Relaxed surfaces of FeC3O3S (P-1)

Miller indices refer to the conventional cell with roughly a = 6.5 Å, b = 7.7 Å, c = 11.4 Å, alpha = 83.9°, beta = 75.7°, gamma = 78.7°. A slab's termination, or an adsorbate's site, needn't be the most stable one. Unless it was free, the lattice is the bulk crystal's, which may come from another functional.

A (001) slab with CH3 added as an adsorbate (C13Fe4H3O12S4, net moment 1 μB), relaxed in RPBE with the first 19 atoms held:
36
Lattice="6.3317 0 0 1.477 7.3692 0 0 0 23.36" pbc="T T F"
O 1.146 2.734 4.871
S 2.795 6.13 5.062
C 1.275 1.826 5.581
S 4.672 6.668 5.666
O 4.593 2.71 6.115
C 4.179 3.719 6.504
Fe 1.476 0.389 6.629
Fe 3.513 5.284 7.029
C 6.256 0.331 7.474
C 1.996 4.702 7.741
O 5.273 0.291 8.087
C 2.212 1.121 8.076
O 1.009 4.306 8.199
C 4.281 5.428 8.639
O 2.636 1.594 9.044
O 4.725 5.497 9.704
O 5.999 2.288 11.156
O 1.756 6.192 11.816
C 6.442 2.358 12.221
O 3.352 3.505 12.756
C 2.119 6.601 12.838
O 3.818 0.172 12.868
C 2.353 3.117 13.195
C 2.846 0.095 13.504
Fe 0.807 2.536 13.846
C 6.413 4.106 14.245
Fe 1.293 0.048 14.323
O 5.922 5.116 14.519
S 5.869 1.174 15.166
O 2.597 5.126 15.667
C 3.303 6.116 15.703
S 1.381 1.73 15.858
H 5.13 6.98 16.544
C 4.31 6.318 16.833
H 4.694 5.345 17.165
H 3.766 6.784 17.669
